Relaxed structures from a DFT study of Cl substituting for Ru at the metastable form of the coincidence interface of RuAl(110) with O-terminated α-quartz SiO2(0001)

They can include metastable forms and reference structures, such as a clean host or a free molecule. Learned potentials proposed many of the starting structures, and made any amorphous part.

A periodic cell (Al66ClO72Ru65Si30), relaxed in r2SCAN with the first 38 atoms held:
234
Lattice="0 8.4365 0 -14.9137 0 0 -0.3775 -0.368 24.6038" pbc="T T T"
Si -12.149 1.539 21.187
Si -7.109 1.477 21.15
Si -4.589 5.694 21.161
Si -9.642 5.775 21.164
Si -2.191 1.655 21.312
Si -14.53 5.957 21.252
O -5.841 2.028 22.003
O -3.254 6.054 22.018
O -13.243 0.809 22.143
O -10.845 1.827 22.109
O -10.687 4.999 22.146
O -5.65 5.104 22.238
O -13.221 6.101 22.187
O -8.434 6.204 22.179
O -8.008 0.705 22.294
O -0.905 1.721 22.322
O -3.345 1.263 22.426
O -0.666 5.483 22.448
Al -5.066 1.272 23.49
Al -14.29 1.354 23.508
Al -2.251 5.518 23.451
Ru -9.938 3.483 23.61
Ru -6.444 3.463 23.625
Al -11.145 5.762 23.739
Ru -9.379 7.643 23.668
Ru -12.75 7.711 23.694
Ru -3.587 7.673 23.72
Al -10.987 1.09 23.755
Al -8.199 1.656 23.828
Ru -0.695 3.489 23.822
Al -8.128 5.328 23.751
Al -14.022 5.457 23.793
Ru -6.732 7.784 23.785
Al -2.129 1.328 23.922
Ru -3.637 3.45 23.909
Al -5.231 5.747 23.873
Ru -0.716 7.587 23.914
Ru -12.616 3.34 23.998
Ru -6.238 1.717 1.112
Ru -12.243 1.818 1.061
Ru -3.236 5.913 1.119
Ru -9.238 5.961 1.147
Ru -9.256 1.729 1.192
Ru -0.238 1.702 1.207
Ru -3.332 1.761 1.196
Al -7.76 3.844 1.173
Ru -12.212 5.929 1.183
Ru -6.296 5.968 1.188
Ru -0.34 6.014 1.15
Al -10.733 8.054 1.169
Al -4.753 8.056 1.213
Al -1.735 3.82 1.297
Al -13.814 3.897 1.327
Al -10.631 3.876 1.316
Al -4.839 3.868 1.256
Al -13.643 8.064 1.274
Al -7.778 8.069 1.271
Al -1.856 8.109 1.292
Al -13.678 1.729 3.333
Al -10.754 1.745 3.311
Al -7.728 1.72 3.305
Al -4.811 1.744 3.32
Al -1.78 1.726 3.308
Ru -12.228 3.848 3.338
Ru -9.216 3.827 3.345
Ru -3.274 3.833 3.319
Ru -6.286 3.854 3.305
Al -10.709 5.945 3.306
Al -4.741 5.945 3.269
Al -13.723 5.961 3.306
Al -7.783 5.969 3.313
Al -1.8 5.96 3.312
Ru -12.193 8.057 3.327
Ru -9.26 8.076 3.335
Ru -6.253 8.055 3.339
Ru -3.303 8.072 3.335
Ru -0.284 8.064 3.33
Ru -0.298 3.84 3.378
Ru -3.282 1.728 5.415
Ru -0.278 1.734 5.431
Al -10.779 3.84 5.423
Al -7.731 3.844 5.433
Al -4.751 3.842 5.38
Ru -9.246 5.932 5.448
Ru -6.235 5.949 5.391
Ru -0.308 5.946 5.413
Ru -12.217 5.96 5.418
Ru -3.271 5.957 5.419
Al -13.709 8.057 5.443
Al -1.783 8.065 5.424
Ru -12.216 1.719 5.463
Ru -9.246 1.745 5.457
Ru -6.259 1.745 5.462
Al -13.681 3.839 5.469
Al -1.797 3.837 5.457
Al -10.706 8.059 5.485
Al -7.761 8.061 5.458
Al -4.77 8.07 5.466
Al -1.798 1.743 7.483
Ru -9.25 3.818 7.534
Ru -6.214 3.828 7.532
Ru -3.31 3.846 7.523
Ru -0.27 3.83 7.547
Al -13.754 5.951 7.454
Al -10.745 5.951 7.526
Al -7.687 5.959 7.453
Al -4.744 5.98 7.496
Ru -3.233 8.044 7.546
Ru -0.311 8.058 7.543
Al -13.714 1.727 7.58
Al -10.757 1.708 7.581
Al -7.737 1.696 7.551
Al -4.722 1.704 7.579
Ru -12.205 3.851 7.644
Al -1.769 5.943 7.575
Ru -12.229 8.038 7.582
Ru -6.244 8.059 7.581
Ru -9.232 8.038 7.655
Ru -7.772 3.939 9.515
Al -1.789 3.95 9.481
Al -13.759 8.097 9.542
Al -4.747 3.732 9.628
Al -4.693 8.18 9.595
Ru -9.259 1.678 9.733
Al -13.8 3.726 9.707
Al -10.564 3.813 9.702
Ru -12.383 5.876 9.684
Ru -9.108 5.975 9.652
Ru -6.159 5.986 9.68
Ru -3.35 5.982 9.725
Al -10.901 8.044 9.704
Al -1.762 7.952 9.666
Al -7.63 8.093 9.739
Ru -0.438 1.716 9.78
Ru -6.266 1.771 9.77
Ru -3.127 1.75 9.774
Ru -0.182 5.924 9.839
Ru -12.249 1.732 9.869
Ru -10.766 5.885 11.457
Al -7.717 2.623 11.62
Cl -4.776 5.444 11.562
Ru -9.359 7.915 11.584
Ru -12.014 3.755 11.719
Al -1.789 5.702 11.735
Al -13.919 1.232 11.836
Al -4.755 1.549 11.81
Al -1.292 2.697 11.848
Ru -10.639 1.858 11.871
Al -7.577 5.999 11.913
Al -13.527 6.368 12.109
O -7.503 4.32 12.642
O -4.949 0.073 12.702
O -2.154 4.075 12.695
O -14.402 8.103 12.775
O -13.497 4.734 12.978
O -12.029 6.802 13.047
O -8.804 2.367 13.054
O -14.763 2.455 13.069
O -4.383 2.712 13.055
O -1.739 6.744 13.106
O -10.28 0.347 13.192
O -6.944 6.844 13.287
Si -3.375 3.668 13.805
Si -0.752 7.754 13.826
Si -5.907 7.928 13.843
Si -8.317 3.658 13.917
Si -13.975 3.583 14.012
Si -11.228 7.786 14.045
O -1.591 0.591 14.377
O -6.773 0.697 14.523
O -9.468 4.614 14.514
O -4.107 4.936 14.455
O -12.797 2.829 14.847
O -12.295 0.26 14.851
O -2.581 2.921 14.995
O -7.359 3.185 15.126
O -14.918 4.372 15.051
O -10.272 7.021 15.104
O -14.94 7.052 15.089
O -5.003 7.311 15.066
Si -2.023 1.555 15.613
Si -6.98 1.72 15.73
Si -9.607 5.696 15.727
Si -4.471 5.931 15.677
Si -12.237 1.591 15.756
Si -14.604 5.716 15.908
O -10.727 1.857 16.27
O -13.047 5.789 16.32
O -8.154 5.954 16.375
O -0.697 1.906 16.457
O -3.106 6.172 16.524
O -3.124 0.939 16.622
O -5.617 1.881 16.578
O -8.187 1.224 16.692
O -5.592 5.295 16.671
O -10.586 5.137 16.891
O -13.156 1.321 17.054
O -0.588 5.624 17.228
Si -9.622 1.434 17.392
Si -7.007 5.498 17.43
Si -4.458 1.244 17.491
Si -12.025 5.484 17.535
Si -14.641 1.468 17.657
Si -2.124 5.688 17.698
O -10.025 0.05 18.138
O -4.925 -0.148 18.152
O -7.414 4.118 18.183
O -2.521 4.216 18.212
O -15.177 0.081 18.284
O -12.552 4.196 18.351
O -9.547 2.616 18.493
O -11.954 6.758 18.528
O -6.901 6.65 18.565
O -4.172 2.277 18.709
O -14.612 2.593 18.816
O -2.143 6.736 18.932
Si -8.494 3.568 19.264
Si -5.933 7.719 19.279
Si -10.999 7.844 19.261
Si -3.421 3.535 19.356
Si -13.569 3.64 19.471
Si -1.143 7.875 19.473
O -6.791 0.481 19.924
O -11.883 0.594 19.904
O -9.253 4.82 19.928
O -4.432 4.626 19.956
O -14.431 4.844 20.107
O -2.074 0.544 20.175
O -7.823 2.752 20.475
O -10.207 7.128 20.471
O -5.104 7.061 20.487
O -2.488 3.061 20.604
O -15.042 7.323 20.597
O -12.743 2.943 20.658

A periodic cell (Al66O72Ru66Si30), relaxed in r2SCAN with the first 38 atoms held:
234
Lattice="0 8.4365 0 -14.9137 0 0 -0.3775 -0.368 24.6038" pbc="T T T"
Si -12.149 1.539 21.187
Si -7.109 1.477 21.15
Si -4.589 5.694 21.161
Si -9.642 5.775 21.164
Si -2.191 1.655 21.312
Si -14.53 5.957 21.252
O -5.841 2.028 22.003
O -3.254 6.054 22.018
O -13.243 0.809 22.143
O -10.845 1.827 22.109
O -10.687 4.999 22.146
O -5.65 5.104 22.238
O -13.221 6.101 22.187
O -8.434 6.204 22.179
O -8.008 0.705 22.294
O -0.905 1.721 22.322
O -3.345 1.263 22.426
O -0.666 5.483 22.448
Al -5.066 1.272 23.49
Al -14.29 1.354 23.508
Al -2.251 5.518 23.451
Ru -9.938 3.483 23.61
Ru -6.444 3.463 23.625
Al -11.145 5.762 23.739
Ru -9.379 7.643 23.668
Ru -12.75 7.711 23.694
Ru -3.587 7.673 23.72
Al -10.987 1.09 23.755
Al -8.199 1.656 23.828
Ru -0.695 3.489 23.822
Al -8.128 5.328 23.751
Al -14.022 5.457 23.793
Ru -6.732 7.784 23.785
Al -2.129 1.328 23.922
Ru -3.637 3.45 23.909
Al -5.231 5.747 23.873
Ru -0.716 7.587 23.914
Ru -12.616 3.34 23.998
Ru -6.237 1.717 1.113
Ru -12.242 1.82 1.061
Ru -3.236 5.915 1.118
Ru -9.238 5.962 1.145
Ru -0.338 6.016 1.149
Ru -9.255 1.73 1.193
Ru -0.238 1.704 1.207
Ru -3.332 1.764 1.196
Al -7.758 3.845 1.174
Ru -12.211 5.931 1.181
Ru -6.295 5.97 1.186
Al -10.733 8.055 1.17
Al -4.752 8.058 1.215
Al -1.734 3.822 1.298
Al -13.814 3.898 1.328
Al -10.63 3.878 1.318
Al -4.84 3.869 1.259
Al -13.643 8.067 1.274
Al -7.775 8.07 1.272
Al -1.857 8.11 1.294
Al -13.678 1.733 3.332
Al -10.753 1.749 3.311
Al -7.723 1.722 3.308
Al -4.808 1.747 3.322
Al -1.781 1.729 3.31
Ru -9.212 3.83 3.348
Ru -3.271 3.835 3.321
Ru -12.226 3.851 3.339
Ru -6.287 3.855 3.309
Al -10.714 5.949 3.3
Al -4.741 5.946 3.267
Al -13.717 5.965 3.301
Al -7.779 5.973 3.307
Al -1.796 5.963 3.307
Ru -12.192 8.063 3.327
Ru -9.258 8.08 3.336
Ru -6.251 8.057 3.341
Ru -3.301 8.072 3.337
Ru -0.281 8.067 3.332
Ru -0.297 3.844 3.382
Ru -3.281 1.728 5.418
Ru -0.276 1.742 5.431
Al -10.775 3.843 5.428
Al -7.725 3.846 5.443
Al -4.746 3.848 5.378
Ru -9.251 5.94 5.431
Ru -0.295 5.949 5.405
Ru -12.215 5.964 5.421
Ru -6.239 5.959 5.388
Ru -3.266 5.968 5.407
Al -13.704 8.064 5.446
Al -1.777 8.072 5.428
Ru -12.213 1.725 5.462
Ru -9.242 1.749 5.456
Ru -6.254 1.746 5.469
Al -13.677 3.845 5.473
Al -1.799 3.843 5.466
Al -10.707 8.066 5.485
Al -7.757 8.07 5.463
Al -4.771 8.076 5.478
Al -7.72 5.953 7.415
Al -1.796 1.759 7.481
Ru -9.251 3.824 7.539
Ru -6.195 3.843 7.547
Ru -3.318 3.86 7.541
Al -1.752 5.947 7.527
Al -13.751 5.962 7.469
Al -10.742 5.96 7.523
Al -4.735 5.984 7.453
Ru -0.306 8.071 7.539
Al -13.706 1.735 7.578
Al -10.751 1.718 7.581
Al -7.734 1.711 7.553
Al -4.722 1.721 7.591
Ru -0.26 3.838 7.552
Ru -12.204 3.858 7.646
Ru -12.223 8.048 7.587
Ru -6.242 8.054 7.621
Ru -3.23 8.06 7.569
Ru -9.23 8.046 7.651
Ru -7.731 3.989 9.526
Al -1.78 3.977 9.481
Al -13.755 8.092 9.543
Ru -9.121 5.99 9.648
Ru -6.158 5.967 9.635
Al -4.674 8.262 9.61
Ru -9.263 1.695 9.732
Al -13.789 3.764 9.716
Al -10.564 3.821 9.696
Al -4.731 3.818 9.728
Ru -12.364 5.896 9.69
Ru -3.344 5.994 9.7
Al -1.749 7.997 9.652
Al -10.88 8.061 9.717
Al -7.65 8.137 9.739
Ru -0.421 1.738 9.764
Ru -6.266 1.823 9.779
Ru -3.106 1.814 9.804
Ru -0.231 5.949 9.844
Ru -12.251 1.739 9.877
Ru -10.745 5.869 11.476
Ru -4.834 6.69 11.493
Al -7.73 2.63 11.621
Ru -9.316 7.881 11.613
Ru -11.994 3.766 11.732
Al -13.962 1.244 11.83
Al -4.717 1.595 11.781
Al -1.373 2.692 11.823
Al -1.949 5.722 11.757
Ru -10.64 1.837 11.851
Al -7.542 5.972 11.901
Al -13.542 6.361 12.084
O -4.788 0.043 12.743
O -2.223 4.069 12.706
O -7.526 4.327 12.678
O -14.433 8.116 12.777
O -13.514 4.727 12.956
O -12.051 6.796 13.041
O -8.797 2.344 13.065
O -14.818 2.465 13.051
O -4.494 2.738 13.088
O -1.774 6.758 13.133
O -10.288 0.335 13.184
O -6.557 6.734 13.179
Si -3.441 3.681 13.803
Si -0.769 7.765 13.835
Si -8.334 3.635 13.93
Si -5.791 7.937 13.92
Si -14.009 3.581 13.987
Si -11.238 7.772 14.034
O -1.604 0.608 14.392
O -4.139 5 14.41
O -6.763 0.654 14.488
O -9.486 4.57 14.555
O -12.833 2.813 14.817
O -12.296 0.246 14.851
O -2.667 2.926 15.007
O -14.934 4.384 15.035
O -7.353 3.151 15.123
O -10.275 7 15.088
O -14.956 7.062 15.1
O -4.933 7.369 15.172
Si -2.049 1.579 15.619
Si -12.262 1.589 15.737
Si -6.997 1.685 15.716
Si -9.617 5.685 15.736
Si -4.445 5.927 15.704
Si -14.6 5.719 15.9
O -10.757 1.867 16.266
O -13.038 5.786 16.3
O -8.146 5.952 16.352
O -0.733 1.954 16.467
O -3.07 6.119 16.529
O -3.131 0.936 16.633
O -8.224 1.174 16.637
O -5.639 1.822 16.568
O -5.59 5.295 16.665
O -10.581 5.153 16.922
O -13.191 1.325 17.03
O -0.557 5.609 17.24
Si -9.644 1.422 17.372
Si -7.01 5.499 17.425
Si -4.466 1.231 17.5
Si -12.037 5.487 17.537
Si -14.666 1.482 17.649
Si -2.09 5.661 17.716
O -10.048 0.041 18.119
O -4.912 -0.159 18.173
O -7.417 4.121 18.175
O -2.496 4.193 18.226
O -0.289 0.089 18.264
O -12.567 4.194 18.342
O -9.526 2.602 18.469
O -11.981 6.759 18.534
O -6.904 6.656 18.552
O -4.2 2.293 18.695
O -14.618 2.588 18.825
O -2.133 6.723 18.936
Si -8.495 3.564 19.259
Si -5.938 7.716 19.286
Si -11.012 7.84 19.257
Si -3.427 3.533 19.357
Si -13.574 3.638 19.472
Si -1.143 7.876 19.47
O -6.797 0.482 19.919
O -11.883 0.596 19.902
O -4.43 4.638 19.943
O -9.256 4.812 19.927
O -14.435 4.841 20.109
O -2.076 0.542 20.174
O -7.817 2.751 20.466
O -10.205 7.122 20.456
O -5.118 7.059 20.496
O -2.503 3.057 20.605
O -15.031 7.324 20.584
O -12.738 2.944 20.652

A periodic cell (Al66ClO72Ru65Si30), relaxed in r2SCAN with the first 38 atoms held:
234
Lattice="0 8.4365 0 -14.9137 0 0 -0.3775 -0.368 24.6038" pbc="T T T"
Si -12.149 1.539 21.187
Si -7.109 1.477 21.15
Si -4.589 5.694 21.161
Si -9.642 5.775 21.164
Si -2.191 1.655 21.312
Si -14.53 5.957 21.252
O -5.841 2.028 22.003
O -3.254 6.054 22.018
O -13.243 0.809 22.143
O -10.845 1.827 22.109
O -10.687 4.999 22.146
O -5.65 5.104 22.238
O -13.221 6.101 22.187
O -8.434 6.204 22.179
O -8.008 0.705 22.294
O -0.905 1.721 22.322
O -3.345 1.263 22.426
O -0.666 5.483 22.448
Al -5.066 1.272 23.49
Al -14.29 1.354 23.508
Al -2.251 5.518 23.451
Ru -9.938 3.483 23.61
Ru -6.444 3.463 23.625
Al -11.145 5.762 23.739
Ru -9.379 7.643 23.668
Ru -12.75 7.711 23.694
Ru -3.587 7.673 23.72
Al -10.987 1.09 23.755
Al -8.199 1.656 23.828
Ru -0.695 3.489 23.822
Al -8.128 5.328 23.751
Al -14.022 5.457 23.793
Ru -6.732 7.784 23.785
Al -2.129 1.328 23.922
Ru -3.637 3.45 23.909
Al -5.231 5.747 23.873
Ru -0.716 7.587 23.914
Ru -12.616 3.34 23.998
Ru -6.228 1.708 1.107
Ru -12.241 1.813 1.058
Ru -3.228 5.903 1.124
Ru -9.234 5.951 1.144
Ru -9.249 1.721 1.186
Ru -0.238 1.697 1.207
Ru -3.324 1.753 1.195
Al -7.747 3.838 1.169
Ru -12.209 5.919 1.185
Ru -6.287 5.958 1.188
Ru -0.334 6.001 1.157
Al -10.731 8.046 1.157
Al -4.738 8.047 1.208
Al -1.733 3.812 1.303
Al -13.81 3.888 1.331
Al -10.625 3.867 1.315
Al -4.829 3.859 1.261
Al -13.648 8.054 1.265
Al -7.767 8.059 1.261
Al -1.845 8.098 1.285
Al -13.674 1.713 3.318
Al -10.745 1.725 3.295
Al -7.707 1.699 3.288
Al -4.777 1.728 3.314
Al -1.783 1.712 3.308
Ru -12.213 3.831 3.34
Ru -9.195 3.81 3.34
Ru -6.271 3.837 3.313
Ru -3.262 3.826 3.337
Al -13.722 5.94 3.321
Al -10.704 5.925 3.309
Al -4.73 5.93 3.285
Al -1.762 5.941 3.335
Al -7.765 5.956 3.308
Ru -12.195 8.034 3.306
Ru -6.228 8.04 3.313
Ru -3.271 8.045 3.327
Ru -0.275 8.049 3.332
Ru -9.252 8.055 3.305
Ru -0.292 3.818 3.385
Ru -12.21 1.689 5.426
Ru -9.219 1.711 5.416
Ru -6.216 1.724 5.438
Ru -3.261 1.715 5.436
Ru -0.278 1.705 5.42
Al -10.732 3.803 5.428
Al -4.739 3.828 5.415
Ru -12.213 5.907 5.438
Ru -9.227 5.904 5.437
Ru -6.231 5.925 5.403
Ru -3.234 5.931 5.43
Al -13.701 8.022 5.434
Al -10.727 8.023 5.411
Al -7.726 8.035 5.388
Al -4.715 8.039 5.414
Al -1.757 8.038 5.443
Al -13.681 3.807 5.467
Al -7.709 3.815 5.451
Al -1.774 3.819 5.486
Ru -0.263 5.92 5.475
Al -13.725 1.673 7.512
Al -10.732 1.668 7.511
Al -7.678 1.684 7.484
Al -1.769 1.714 7.504
Al -10.708 5.893 7.541
Al -7.701 5.928 7.504
Al -4.718 5.939 7.464
Ru -12.224 7.986 7.533
Ru -9.234 8.016 7.478
Ru -6.164 8.045 7.475
Al -4.707 1.712 7.605
Ru -12.188 3.772 7.583
Ru -9.183 3.776 7.561
Ru -6.219 3.814 7.6
Ru -3.293 3.819 7.565
Ru -0.241 3.808 7.571
Al -13.664 5.887 7.631
Al -1.753 5.918 7.615
Ru -3.212 8.042 7.56
Ru -0.276 8.005 7.575
Al -7.688 7.972 9.318
Al -1.766 3.94 9.507
Al -10.79 8.079 9.537
Ru -9.151 1.653 9.618
Al -10.614 3.658 9.579
Ru -7.713 3.929 9.648
Al -13.7 7.958 9.608
Al -4.656 8.128 9.611
Ru -12.31 1.629 9.707
Ru -0.364 1.728 9.742
Al -13.696 3.79 9.711
Al -4.774 3.767 9.729
Ru -3.36 5.942 9.714
Ru -9.191 5.961 9.739
Ru -6.089 5.968 9.671
Al -1.75 7.961 9.687
Ru -6.253 1.685 9.791
Ru -12.024 5.833 9.819
Ru -3.105 1.767 9.856
Ru -0.19 5.895 9.897
Ru -6.862 -0.079 11.521
Ru -9.077 7.829 11.498
Ru -10.696 1.476 11.619
Ru -12.026 3.39 11.638
Al -7.873 2.421 11.707
Cl -10.482 5.435 11.739
Al -1.795 5.778 11.797
Al -13.945 1.478 11.908
Al -4.569 1.62 11.862
Al -1.463 2.722 11.852
Al -13.491 6.049 11.942
Al -6.785 5.582 11.972
O -2.282 4.169 12.703
O -14.645 0.123 12.805
O -4.996 0.144 12.771
O -7.413 4.123 12.763
O -10.375 0.02 12.937
O -13.216 4.536 12.924
O -8.975 2.325 13.136
O -14.966 2.66 13.076
O -4.477 2.797 13.138
O -12.529 6.933 13.11
O -1.773 6.874 13.126
O -6.684 6.73 13.317
Si -3.449 3.78 13.842
Si -0.843 7.98 13.814
Si -11.44 7.709 13.947
Si -8.38 3.56 13.987
Si -14.026 3.651 14
Si -5.843 7.943 14.004
O -1.824 0.73 14.386
O -4.22 5.074 14.401
O -9.48 4.576 14.557
O -6.854 0.579 14.663
O -12.217 0.406 14.782
O -14.925 4.677 14.849
O -12.982 2.87 14.968
O -10.448 6.927 14.977
O -2.684 3.092 15.092
O -15.036 7.32 15.133
O -7.436 3.099 15.209
O -4.899 7.429 15.203
Si -2.111 1.691 15.649
Si -9.713 5.699 15.705
Si -4.506 5.958 15.727
Si -12.298 1.639 15.785
Si -7.063 1.659 15.838
Si -14.648 5.933 15.838
O -13.103 5.959 16.313
O -10.812 1.956 16.355
O -8.274 6.03 16.381
O -0.74 1.989 16.451
O -5.712 5.338 16.614
O -3.162 6.092 16.593
O -3.167 1.048 16.689
O -5.702 1.849 16.671
O -8.284 1.173 16.768
O -10.68 5.157 16.887
O -13.223 1.242 17.051
O -0.615 5.65 17.156
Si -9.724 1.432 17.445
Si -7.115 5.53 17.408
Si -12.123 5.51 17.519
Si -4.503 1.257 17.563
Si -14.703 1.461 17.64
Si -2.114 5.643 17.718
O -10.146 0.016 18.109
O -7.509 4.13 18.132
O -4.922 -0.165 18.192
O -0.363 0.075 18.239
O -2.477 4.159 18.232
O -12.681 4.185 18.258
O -9.596 2.571 18.584
O -12.026 6.698 18.613
O -6.94 6.652 18.565
O -4.235 2.29 18.781
O -14.649 2.543 18.845
O -2.143 6.68 18.964
Si -8.52 3.558 19.272
Si -5.961 7.705 19.292
Si -11.057 7.808 19.28
Si -3.418 3.533 19.376
Si -13.606 3.618 19.452
Si -1.168 7.858 19.471
O -6.815 0.476 19.923
O -11.915 0.568 19.924
O -4.414 4.655 19.939
O -9.261 4.817 19.935
O -14.445 4.823 20.123
O -2.092 0.528 20.187
O -7.786 2.77 20.465
O -10.205 7.128 20.472
O -5.143 7.055 20.508
O -12.72 2.94 20.613
O -2.49 3.067 20.625
O -15.031 7.32 20.575

A periodic cell (Al66ClO72Ru65Si30, net moment 3.8 μB), relaxed in r2SCAN with the first 38 atoms held:
234
Lattice="0 8.4365 0 -14.9137 0 0 -0.3775 -0.368 24.6038" pbc="T T T"
Si -12.149 1.539 21.187
Si -7.109 1.477 21.15
Si -4.589 5.694 21.161
Si -9.642 5.775 21.164
Si -2.191 1.655 21.312
Si -14.53 5.957 21.252
O -5.841 2.028 22.003
O -3.254 6.054 22.018
O -13.243 0.809 22.143
O -10.845 1.827 22.109
O -10.687 4.999 22.146
O -5.65 5.104 22.238
O -13.221 6.101 22.187
O -8.434 6.204 22.179
O -8.008 0.705 22.294
O -0.905 1.721 22.322
O -3.345 1.263 22.426
O -0.666 5.483 22.448
Al -5.066 1.272 23.49
Al -14.29 1.354 23.508
Al -2.251 5.518 23.451
Ru -9.938 3.483 23.61
Ru -6.444 3.463 23.625
Al -11.145 5.762 23.739
Ru -9.379 7.643 23.668
Ru -12.75 7.711 23.694
Ru -3.587 7.673 23.72
Al -10.987 1.09 23.755
Al -8.199 1.656 23.828
Ru -0.695 3.489 23.822
Al -8.128 5.328 23.751
Al -14.022 5.457 23.793
Ru -6.732 7.784 23.785
Al -2.129 1.328 23.922
Ru -3.637 3.45 23.909
Al -5.231 5.747 23.873
Ru -0.716 7.587 23.914
Ru -12.616 3.34 23.998
Ru -6.233 1.716 1.109
Ru -12.244 1.821 1.058
Ru -3.233 5.909 1.122
Ru -9.238 5.959 1.145
Ru -9.252 1.727 1.187
Ru -0.245 1.702 1.206
Ru -3.335 1.761 1.193
Al -7.754 3.844 1.168
Ru -12.212 5.906 1.168
Ru -6.294 5.967 1.189
Ru -0.346 6.008 1.152
Al -10.736 8.051 1.155
Al -4.745 8.051 1.212
Al -1.741 3.817 1.307
Al -13.832 3.889 1.337
Al -10.614 3.868 1.321
Al -4.839 3.87 1.265
Al -13.651 8.06 1.258
Al -7.772 8.066 1.262
Al -1.858 8.106 1.288
Al -13.688 1.731 3.325
Al -10.755 1.745 3.299
Al -7.718 1.715 3.294
Al -4.8 1.744 3.321
Al -1.787 1.726 3.31
Ru -12.222 3.849 3.33
Ru -3.28 3.831 3.336
Ru -6.292 3.86 3.318
Al -10.714 5.945 3.305
Al -4.732 5.946 3.282
Al -13.724 5.956 3.306
Al -7.778 5.979 3.31
Al -1.807 5.956 3.33
Ru -12.208 8.057 3.294
Ru -9.263 8.076 3.304
Ru -6.246 8.053 3.318
Ru -3.29 8.068 3.328
Ru -0.285 8.056 3.325
Ru -9.2 3.831 3.351
Ru -0.303 3.84 3.384
Ru -12.222 1.722 5.433
Ru -3.276 1.73 5.422
Ru -0.288 1.729 5.426
Ru -9.242 1.759 5.427
Ru -6.249 1.751 5.445
Al -10.76 3.841 5.433
Al -4.767 3.846 5.404
Ru -12.225 5.948 5.422
Ru -9.243 5.939 5.436
Ru -0.295 5.941 5.426
Ru -6.24 5.956 5.407
Al -13.713 8.052 5.428
Al -10.746 8.06 5.4
Al -7.758 8.071 5.396
Al -4.749 8.067 5.418
Al -1.778 8.06 5.425
Al -13.679 3.835 5.46
Al -1.796 3.836 5.463
Al -7.724 3.851 5.474
Ru -3.271 5.953 5.461
Al -13.714 1.717 7.533
Al -10.765 1.736 7.538
Al -7.727 1.742 7.515
Al -1.782 1.733 7.522
Ru -0.265 3.835 7.532
Al -13.726 5.939 7.515
Al -10.742 5.947 7.526
Al -7.704 5.984 7.48
Al -4.756 5.973 7.542
Ru -12.23 8.042 7.539
Ru -0.315 8.033 7.542
Ru -9.288 8.07 7.488
Ru -6.217 8.087 7.483
Al -4.746 1.738 7.593
Ru -12.201 3.839 7.611
Ru -9.225 3.846 7.589
Ru -3.309 3.841 7.553
Ru -6.21 3.864 7.609
Al -1.772 5.934 7.586
Ru -3.251 8.056 7.558
Al -7.781 8.101 9.344
Al -1.751 3.904 9.468
Al -13.723 8.039 9.543
Al -4.734 8.186 9.538
Ru -7.737 3.927 9.619
Al -10.837 8.047 9.624
Al -1.745 7.996 9.646
Ru -9.277 1.72 9.669
Ru -0.313 1.706 9.731
Al -13.757 3.782 9.66
Al -10.608 3.828 9.723
Al -4.742 3.778 9.681
Ru -12.257 5.907 9.739
Ru -9.188 5.985 9.682
Ru -6.262 6.083 9.737
Ru -12.256 1.7 9.788
Ru -6.281 1.761 9.811
Ru -3.146 1.752 9.834
Ru -0.265 5.923 9.835
Cl -4.398 5.498 11.306
Ru -6.859 -0.154 11.534
Ru -10.687 5.857 11.622
Ru -9.184 8.016 11.577
Al -7.873 2.453 11.696
Ru -12.141 3.67 11.677
Al -4.591 1.585 11.837
Ru -10.763 1.749 11.78
Al -1.474 2.566 11.767
Al -1.772 5.638 11.761
Al -13.943 1.268 11.864
Al -7.571 5.781 11.924
Al -13.522 6.319 12.055
O -2.189 4.032 12.693
O -7.494 4.182 12.725
O -5.013 0.094 12.754
O -14.426 8.108 12.764
O -13.548 4.689 12.939
O -10.363 0.245 13.082
O -14.872 2.419 13.067
O -4.451 2.715 13.149
O -12.072 6.716 13.117
O -1.775 6.735 13.094
O -8.954 2.334 13.156
O -6.801 6.744 13.264
Si -3.385 3.664 13.83
Si -0.767 7.74 13.809
Si -14.045 3.541 13.974
Si -8.374 3.587 13.986
Si -5.881 7.877 13.975
Si -11.261 7.743 14.053
O -1.631 0.558 14.386
O -4.092 4.954 14.468
O -6.83 0.571 14.644
O -9.467 4.627 14.552
O -12.853 2.805 14.824
O -12.286 0.255 14.856
O -2.592 2.914 15.02
O -14.942 4.366 15.033
O -14.957 7.035 15.075
O -10.247 7.041 15.106
O -4.935 7.309 15.147
O -7.41 3.109 15.188
Si -2.025 1.542 15.619
Si -12.251 1.598 15.744
Si -4.432 5.894 15.73
Si -7.011 1.665 15.808
Si -9.6 5.718 15.754
Si -14.599 5.701 15.887
O -10.738 1.876 16.262
O -13.037 5.777 16.293
O -0.692 1.89 16.45
O -8.133 5.969 16.38
O -3.121 0.932 16.642
O -5.624 1.848 16.602
O -3.075 6.138 16.567
O -5.585 5.272 16.69
O -8.209 1.184 16.776
O -10.577 5.176 16.924
O -13.152 1.32 17.055
O -0.551 5.607 17.233
Si -9.669 1.429 17.414
Si -7.005 5.485 17.446
Si -4.45 1.232 17.515
Si -12.042 5.484 17.534
Si -14.637 1.463 17.656
Si -2.077 5.661 17.73
O -10.089 0.037 18.126
O -4.914 -0.162 18.172
O -7.44 4.102 18.173
O -2.484 4.19 18.235
O -15.17 0.074 18.284
O -12.564 4.184 18.334
O -9.587 2.611 18.515
O -12.006 6.745 18.547
O -6.89 6.632 18.582
O -4.176 2.28 18.72
O -14.617 2.587 18.817
O -2.11 6.715 18.955
Si -8.514 3.558 19.267
Si -5.932 7.713 19.293
Si -11.038 7.828 19.267
Si -3.416 3.535 19.367
Si -13.574 3.637 19.467
Si -1.129 7.878 19.482
O -6.795 0.48 19.922
O -11.905 0.587 19.908
O -4.428 4.64 19.942
O -9.252 4.822 19.927
O -14.431 4.847 20.102
O -2.069 0.551 20.166
O -7.826 2.747 20.469
O -10.22 7.12 20.463
O -5.107 7.068 20.506
O -2.497 3.066 20.621
O -15.029 7.334 20.609
O -12.74 2.944 20.652
